Relaxed structures from a DFT study of Li on Ru's site at the coherent twin boundary on (10-11) in Ru (P63/mmc)

They can include metastable forms and reference structures, such as a clean host or a free molecule. Learned potentials proposed many of the starting structures, and made any amorphous part.

A guest at one site (LiRu251), relaxed in r2SCAN:
252
Lattice="0 -9.7272 0 9.465 4.8636 0 0 0 37.0777" pbc="T T T"
Ru 0.006 -4.658 0.803
Ru 5.403 -4.658 0.803
Ru 2.704 -4.618 0.827
Ru 8.111 -4.649 0.805
Ru 1.361 0.199 0.79
Ru 4.047 0.199 0.79
Ru 6.762 0.215 0.805
Li 2.704 -7.263 1.143
Ru 1.352 -2.401 1.145
Ru 4.057 -2.401 1.145
Ru 6.778 -2.406 1.145
Ru 9.459 -2.403 1.145
Ru 5.415 2.461 1.145
Ru 8.095 2.458 1.145
Ru 2.704 -0.894 2.849
Ru 5.412 -0.919 2.844
Ru 9.462 3.945 2.844
Ru 6.761 -5.771 2.855
Ru 1.363 -5.749 2.859
Ru 4.045 -5.749 2.859
Ru 8.112 -0.908 2.855
Ru 1.352 -8.392 3.206
Ru 2.704 -3.536 3.192
Ru 5.41 -3.527 3.201
Ru 8.114 -3.529 3.197
Ru 4.057 1.335 3.206
Ru 6.76 1.334 3.197
Ru 9.464 1.337 3.201
Ru 2.704 -6.906 4.906
Ru 5.411 -6.905 4.918
Ru 1.353 -2.042 4.919
Ru 4.055 -2.042 4.919
Ru 6.757 -2.039 4.92
Ru 9.463 -2.041 4.918
Ru 8.116 2.825 4.92
Ru 0.01 -9.511 5.226
Ru 1.349 -4.656 5.241
Ru 4.059 -4.656 5.241
Ru 6.761 -4.66 5.239
Ru 2.704 0.195 5.234
Ru 5.398 0.216 5.226
Ru 8.112 0.203 5.239
Ru 1.353 -8.027 6.941
Ru 0 -3.169 6.937
Ru 2.704 -3.178 6.933
Ru 5.408 -3.169 6.937
Ru 8.114 -3.168 6.935
Ru 4.056 1.7 6.941
Ru 6.759 1.695 6.935
Ru 2.704 -5.761 7.32
Ru -0.001 -5.747 7.328
Ru 5.409 -5.747 7.328
Ru 1.351 -0.877 7.331
Ru 4.057 -0.877 7.331
Ru 6.761 -0.881 7.331
Ru 8.112 3.982 7.331
Ru 0.001 -9.181 9.213
Ru 1.352 -6.941 9.217
Ru 4.056 -6.941 9.217
Ru 1.352 -4.316 9.218
Ru 4.057 -4.316 9.218
Ru 6.76 -4.318 9.215
Ru 0 -2.076 9.213
Ru 2.704 -2.078 9.211
Ru 5.409 -2.076 9.213
Ru 8.113 -2.079 9.214
Ru 2.704 0.544 9.211
Ru 5.408 0.546 9.213
Ru 8.113 0.546 9.215
Ru 6.761 2.785 9.214
Ru -0.001 -5.748 11.102
Ru 2.704 -5.746 11.101
Ru 5.409 -5.748 11.102
Ru 1.353 -0.885 11.102
Ru 4.056 -0.885 11.102
Ru 6.76 -0.885 11.102
Ru 8.113 3.978 11.102
Ru 1.352 -8.033 11.494
Ru 0.001 -3.169 11.491
Ru 2.704 -3.169 11.491
Ru 5.408 -3.169 11.491
Ru 8.113 -3.17 11.492
Ru 4.057 1.694 11.494
Ru 6.761 1.694 11.492
Ru 0 -9.523 13.191
Ru 1.352 -4.66 13.193
Ru 4.056 -4.66 13.193
Ru 6.76 -4.661 13.192
Ru 2.704 0.204 13.191
Ru 5.409 0.204 13.191
Ru 8.113 0.203 13.192
Ru 0 -6.907 13.512
Ru 2.704 -6.906 13.512
Ru 5.408 -6.907 13.512
Ru 1.352 -2.043 13.512
Ru 4.057 -2.043 13.512
Ru 6.761 -2.043 13.513
Ru 8.113 2.82 13.513
Ru 1.352 -8.393 15.234
Ru 0 -3.529 15.234
Ru 2.704 -3.529 15.233
Ru 5.408 -3.529 15.234
Ru 8.113 -3.529 15.234
Ru 4.057 1.335 15.234
Ru 6.761 1.335 15.234
Ru 1.352 -5.771 15.58
Ru 4.057 -5.771 15.58
Ru 6.761 -5.771 15.58
Ru 0 -0.908 15.58
Ru 2.704 -0.908 15.58
Ru 5.408 -0.908 15.58
Ru 8.113 -0.907 15.58
Ru 0 -7.266 17.288
Ru 2.704 -7.266 17.288
Ru 1.352 -2.403 17.288
Ru 4.057 -2.403 17.288
Ru 6.761 -2.403 17.288
Ru 5.409 2.461 17.288
Ru 8.113 2.461 17.288
Ru 0 -4.648 17.629
Ru 2.704 -4.647 17.629
Ru 5.409 -4.648 17.629
Ru 8.113 -4.647 17.629
Ru 1.352 0.216 17.629
Ru 4.056 0.216 17.629
Ru 6.761 0.216 17.629
Ru 1.352 -6.138 19.343
Ru 4.056 -6.138 19.343
Ru 6.761 -6.138 19.343
Ru 0 -1.274 19.343
Ru 2.704 -1.274 19.343
Ru 5.408 -1.274 19.343
Ru 8.113 -1.274 19.343
Ru 0 -8.383 19.684
Ru 1.352 -3.519 19.684
Ru 4.056 -3.519 19.684
Ru 6.761 -3.519 19.684
Ru 2.704 1.345 19.684
Ru 5.408 1.344 19.684
Ru 8.113 1.345 19.684
Ru 0 -5.014 21.391
Ru 2.704 -5.014 21.391
Ru 5.409 -5.014 21.391
Ru 8.113 -5.014 21.391
Ru 1.352 -0.15 21.391
Ru 4.056 -0.15 21.391
Ru 6.761 -0.15 21.391
Ru 1.352 -7.256 21.738
Ru 4.056 -7.256 21.738
Ru 0 -2.393 21.738
Ru 2.704 -2.393 21.738
Ru 5.409 -2.393 21.738
Ru 8.113 -2.392 21.738
Ru 6.761 2.471 21.738
Ru 0 -8.742 23.459
Ru 1.352 -3.879 23.459
Ru 4.056 -3.879 23.459
Ru 6.761 -3.878 23.459
Ru 2.704 0.985 23.459
Ru 5.408 0.985 23.459
Ru 8.113 0.985 23.459
Ru 0 -6.125 23.78
Ru 2.704 -6.125 23.779
Ru 5.409 -6.125 23.78
Ru 1.352 -1.261 23.78
Ru 4.056 -1.261 23.78
Ru 6.761 -1.261 23.779
Ru 8.112 3.603 23.779
Ru 1.353 -7.615 25.479
Ru 4.056 -7.615 25.479
Ru -0.001 -2.752 25.479
Ru 2.704 -2.752 25.48
Ru 5.409 -2.752 25.479
Ru 8.113 -2.752 25.48
Ru 6.76 2.112 25.48
Ru 1.352 -5.036 25.87
Ru 4.056 -5.036 25.87
Ru 6.761 -5.037 25.87
Ru 0 -0.175 25.871
Ru 2.704 -0.174 25.87
Ru 5.408 -0.175 25.871
Ru 8.113 -0.173 25.87
Ru 1.352 -8.707 27.756
Ru 0 -6.467 27.758
Ru 2.704 -6.467 27.757
Ru 5.409 -6.467 27.758
Ru 0 -3.843 27.757
Ru 2.704 -3.843 27.757
Ru 5.408 -3.843 27.757
Ru 8.112 -3.843 27.757
Ru 1.353 -1.604 27.756
Ru 4.056 -1.604 27.756
Ru 6.761 -1.602 27.756
Ru 4.057 1.02 27.756
Ru 6.761 1.021 27.757
Ru 8.113 3.261 27.756
Ru 1.351 -5.038 29.643
Ru 4.058 -5.038 29.643
Ru 6.76 -5.038 29.643
Ru 0 -0.173 29.645
Ru 2.704 -0.176 29.643
Ru 5.408 -0.173 29.645
Ru 8.113 -0.175 29.643
Ru 1.351 -7.616 30.033
Ru 4.058 -7.616 30.033
Ru 0.001 -2.754 30.037
Ru 2.704 -2.754 30.036
Ru 5.408 -2.754 30.037
Ru 8.112 -2.751 30.034
Ru 6.762 2.112 30.034
Ru -0.001 -6.125 31.738
Ru 2.704 -6.128 31.73
Ru 5.409 -6.125 31.738
Ru 1.352 -1.263 31.732
Ru 4.056 -1.263 31.732
Ru 6.761 -1.263 31.735
Ru 8.113 3.6 31.735
Ru 1.353 -3.884 32.052
Ru 4.056 -3.884 32.052
Ru 6.759 -3.878 32.055
Ru 9.463 -3.881 32.056
Ru 2.704 0.992 32.058
Ru 5.41 0.983 32.056
Ru 8.114 0.985 32.055
Ru 1.354 -7.262 33.771
Ru 4.055 -7.262 33.771
Ru 0 -2.388 33.782
Ru 2.704 -2.391 33.772
Ru 5.408 -2.388 33.782
Ru 8.111 -2.394 33.775
Ru 6.763 2.469 33.775
Ru 0.012 -5.026 34.135
Ru 2.704 -5.004 34.128
Ru 5.397 -5.026 34.135
Ru 8.113 -5.01 34.122
Ru 1.349 -0.153 34.119
Ru 4.059 -0.153 34.119
Ru 6.76 -0.146 34.122
Ru 0.008 -8.378 35.838
Ru 1.352 -3.519 35.829
Ru 4.056 -3.519 35.829
Ru 6.762 -3.52 35.828
Ru 2.704 1.32 35.824
Ru 5.4 1.35 35.838
Ru 8.112 1.344 35.828
Ru 1.35 -6.14 36.162
Ru 4.058 -6.14 36.162
Ru 6.761 -6.139 36.167
Ru 0 -1.278 36.169
Ru 2.704 -1.263 36.176
Ru 5.409 -1.278 36.169
Ru 8.113 -1.275 36.167

A guest at one site (LiRu251), relaxed in r2SCAN:
252
Lattice="0 -9.7272 0 9.465 4.8636 0 0 0 37.0777" pbc="T T T"
Ru 0 -4.649 0.804
Ru 2.705 -4.649 0.804
Ru 5.426 -4.644 0.804
Ru 8.108 -4.648 0.805
Li 1.352 0.214 0.804
Ru 4.062 0.216 0.805
Ru 6.743 0.219 0.804
Ru 1.352 -2.43 1.122
Ru 4.051 -2.392 1.148
Ru 6.76 -2.4 1.144
Ru 5.409 2.463 1.144
Ru 8.119 2.472 1.148
Ru 0.009 -7.25 1.161
Ru 2.695 -7.25 1.161
Ru 1.352 -5.781 2.845
Ru 4.057 -5.768 2.851
Ru 6.76 -5.771 2.853
Ru 2.705 -0.907 2.859
Ru 5.409 -0.907 2.853
Ru 8.112 -0.905 2.851
Ru 9.464 3.957 2.859
Ru 1.352 -8.366 3.203
Ru 0.001 -3.53 3.197
Ru 2.704 -3.53 3.197
Ru 5.41 -3.528 3.198
Ru 8.122 -3.535 3.189
Ru 4.048 1.328 3.189
Ru 6.76 1.336 3.198
Ru 2.708 -6.903 4.922
Ru 5.407 -6.91 4.918
Ru 1.352 -2.053 4.913
Ru 4.044 -2.03 4.905
Ru 6.763 -2.046 4.918
Ru 9.462 -2.04 4.922
Ru 8.126 2.833 4.905
Ru 0.003 -9.518 5.242
Ru 1.352 -4.662 5.242
Ru 4.057 -4.664 5.231
Ru 6.758 -4.659 5.239
Ru 2.702 0.209 5.242
Ru 5.411 0.205 5.239
Ru 8.112 0.199 5.231
Ru 1.352 -8.039 6.936
Ru 0 -3.165 6.941
Ru 2.704 -3.165 6.941
Ru 5.406 -3.17 6.937
Ru 8.111 -3.168 6.936
Ru 4.058 1.695 6.936
Ru 6.763 1.694 6.937
Ru 0 -5.745 7.33
Ru 2.704 -5.745 7.33
Ru 5.409 -5.747 7.327
Ru 1.352 -0.882 7.335
Ru 4.057 -0.886 7.324
Ru 6.76 -0.884 7.327
Ru 8.112 3.977 7.324
Ru 0.001 -9.18 9.218
Ru 1.352 -6.939 9.214
Ru 4.056 -6.942 9.215
Ru 1.352 -4.316 9.214
Ru 4.057 -4.317 9.21
Ru 6.759 -4.318 9.217
Ru 2.706 -2.077 9.216
Ru 5.409 -2.077 9.214
Ru 8.113 -2.078 9.215
Ru 2.703 0.547 9.218
Ru 5.41 0.546 9.217
Ru 8.113 0.547 9.21
Ru 6.76 2.787 9.214
Ru 9.463 2.787 9.216
Ru 0 -5.749 11.103
Ru 2.704 -5.749 11.103
Ru 5.409 -5.748 11.102
Ru 1.352 -0.884 11.101
Ru 4.057 -0.883 11.101
Ru 6.76 -0.885 11.102
Ru 8.112 3.981 11.101
Ru 1.352 -8.033 11.492
Ru 0 -3.17 11.493
Ru 2.704 -3.17 11.493
Ru 5.408 -3.17 11.492
Ru 8.112 -3.168 11.493
Ru 4.057 1.696 11.493
Ru 6.761 1.693 11.492
Ru 0 -9.523 13.192
Ru 1.352 -4.66 13.192
Ru 4.056 -4.659 13.191
Ru 6.76 -4.66 13.192
Ru 2.704 0.204 13.192
Ru 5.409 0.204 13.192
Ru 8.113 0.204 13.191
Ru 0 -6.906 13.513
Ru 2.704 -6.906 13.513
Ru 5.409 -6.907 13.513
Ru 1.352 -2.043 13.512
Ru 4.056 -2.042 13.512
Ru 6.761 -2.043 13.513
Ru 8.113 2.821 13.512
Ru 1.352 -8.393 15.234
Ru 0 -3.529 15.234
Ru 2.704 -3.529 15.234
Ru 5.409 -3.529 15.234
Ru 8.113 -3.529 15.233
Ru 4.056 1.335 15.233
Ru 6.76 1.335 15.234
Ru 1.352 -5.771 15.581
Ru 4.057 -5.771 15.58
Ru 6.761 -5.771 15.581
Ru 0 -0.908 15.58
Ru 2.704 -0.908 15.58
Ru 5.409 -0.907 15.581
Ru 8.113 -0.907 15.58
Ru 0 -7.266 17.288
Ru 2.704 -7.266 17.288
Ru 1.352 -2.402 17.288
Ru 4.056 -2.402 17.288
Ru 6.761 -2.403 17.288
Ru 5.409 2.461 17.288
Ru 8.113 2.461 17.288
Ru 0 -4.647 17.629
Ru 2.704 -4.647 17.629
Ru 5.408 -4.647 17.629
Ru 8.113 -4.647 17.629
Ru 1.352 0.216 17.629
Ru 4.056 0.216 17.629
Ru 6.761 0.216 17.629
Ru 1.352 -6.138 19.343
Ru 4.056 -6.138 19.343
Ru 6.761 -6.138 19.343
Ru 0 -1.274 19.343
Ru 2.704 -1.274 19.343
Ru 5.409 -1.274 19.343
Ru 8.113 -1.274 19.343
Ru 0 -8.383 19.684
Ru 1.352 -3.519 19.684
Ru 4.056 -3.519 19.684
Ru 6.761 -3.519 19.684
Ru 2.704 1.345 19.684
Ru 5.409 1.345 19.684
Ru 8.113 1.345 19.684
Ru 0 -5.014 21.391
Ru 2.704 -5.014 21.391
Ru 5.409 -5.014 21.392
Ru 8.113 -5.014 21.392
Ru 1.352 -0.15 21.392
Ru 6.761 -0.15 21.392
Ru 4.056 -0.15 21.392
Ru 1.352 -7.256 21.738
Ru 4.056 -7.256 21.738
Ru 0 -2.392 21.738
Ru 2.704 -2.392 21.738
Ru 5.409 -2.392 21.738
Ru 8.113 -2.393 21.738
Ru 6.761 2.471 21.738
Ru 0 -8.742 23.46
Ru 1.352 -3.878 23.459
Ru 4.056 -3.878 23.459
Ru 6.761 -3.878 23.459
Ru 2.704 0.985 23.46
Ru 5.408 0.985 23.459
Ru 8.113 0.985 23.459
Ru 0 -6.125 23.779
Ru 2.704 -6.125 23.779
Ru 5.408 -6.125 23.78
Ru 1.352 -1.262 23.78
Ru 4.057 -1.262 23.78
Ru 6.761 -1.261 23.78
Ru 8.113 3.602 23.78
Ru 1.352 -7.615 25.48
Ru 4.056 -7.616 25.48
Ru 0 -2.752 25.48
Ru 2.705 -2.752 25.48
Ru 5.409 -2.751 25.48
Ru 8.113 -2.752 25.48
Ru 6.761 2.112 25.48
Ru 1.352 -5.036 25.87
Ru 4.056 -5.038 25.871
Ru 6.76 -5.037 25.87
Ru 0 -0.174 25.87
Ru 2.704 -0.174 25.87
Ru 5.409 -0.173 25.87
Ru 8.113 -0.174 25.871
Ru 1.352 -8.707 27.757
Ru -0.001 -6.467 27.758
Ru 2.705 -6.467 27.758
Ru 5.408 -6.467 27.757
Ru 0 -3.843 27.757
Ru 2.704 -3.843 27.757
Ru 5.409 -3.843 27.757
Ru 8.112 -3.844 27.757
Ru 1.352 -1.602 27.757
Ru 4.056 -1.604 27.755
Ru 6.761 -1.603 27.757
Ru 4.057 1.019 27.757
Ru 6.761 1.02 27.757
Ru 8.113 3.26 27.755
Ru 1.352 -5.037 29.646
Ru 4.056 -5.039 29.645
Ru 6.759 -5.037 29.643
Ru 0.001 -0.175 29.642
Ru 2.703 -0.175 29.642
Ru 5.41 -0.173 29.643
Ru 8.113 -0.175 29.645
Ru 1.352 -7.614 30.035
Ru 4.056 -7.616 30.035
Ru 0.001 -2.752 30.035
Ru 2.704 -2.752 30.035
Ru 5.409 -2.754 30.035
Ru 8.113 -2.753 30.035
Ru 6.76 2.11 30.035
Ru 2.706 -6.13 31.731
Ru 5.408 -6.126 31.732
Ru 1.352 -1.253 31.74
Ru 4.057 -1.264 31.735
Ru 6.762 -1.263 31.732
Ru 9.463 -1.267 31.731
Ru 8.112 3.599 31.735
Ru -0.001 -8.749 32.052
Ru 1.352 -3.871 32.059
Ru 4.056 -3.88 32.054
Ru 6.763 -3.88 32.057
Ru 2.705 0.979 32.052
Ru 5.406 0.983 32.057
Ru 8.113 0.984 32.054
Ru 4.046 -7.269 33.788
Ru 1.352 -7.246 33.779
Ru 2.707 -2.396 33.772
Ru 5.408 -2.391 33.775
Ru 8.124 -2.405 33.788
Ru 6.761 2.472 33.775
Ru 9.462 2.468 33.772
Ru 0.001 -5.014 34.122
Ru 2.704 -5.014 34.122
Ru 5.405 -5.018 34.12
Ru 8.111 -5.015 34.121
Ru 1.352 -0.151 34.134
Ru 4.058 -0.152 34.121
Ru 6.764 -0.154 34.12
Ru 1.352 -3.512 35.835
Ru 4.057 -3.521 35.826
Ru 6.763 -3.519 35.829
Ru 9.463 -3.52 35.82
Ru 2.706 1.344 35.82
Ru 5.406 1.345 35.829
Ru 8.112 1.343 35.826
Ru 1.352 -6.153 36.172
Ru 4.06 -6.127 36.177
Ru 6.76 -6.138 36.166
Ru 0.01 -1.298 36.162
Ru 2.694 -1.298 36.162
Ru 5.409 -1.275 36.166
Ru 8.11 -1.263 36.177
